Relaxed crystal structures

MnGeF6 (Fm-3m), relaxed in r2SCAN+U:
{"group": "Fm-3m", "cell": {"a": 7.803}, "sites": [["Mn", "4a", 0, 0, 0], ["Ge", "4b", 0.5, 0.5, 0.5], ["F", "24e", 0.2696, 0, 0]]}

Tl2Mn3F8 (C2/m), relaxed in r2SCAN+U:
{"group": "C2/m", "cell": {"a": 13.099, "b": 6.594, "c": 5.639, "beta": 109.36}, "sites": [["Tl", "4i", 0.2855, 0, 0.8342], ["Mn", "2a", 0, 0, 0], ["Mn", "4h", 0, 0.2573, 0.5], ["F", "4i", 0.0853, 0, 0.4006], ["F", "4i", 0.4023, 0, 0.537], ["F", "8j", 0.0886, 0.2224, 0.884]]}

Tl2Mn3F8 (R-3m), relaxed in r2SCAN+U:
{"group": "R-3m", "cell": {"a": 6.564, "c": 18.716}, "sites": [["Tl", "6c", 0, 0, 0.1406], ["Mn", "9e", 0.5, 0, 0], ["F", "6c", 0, 0, 0.3904], ["F", "18h", 0.8168, 0.1832, 0.0584]]}
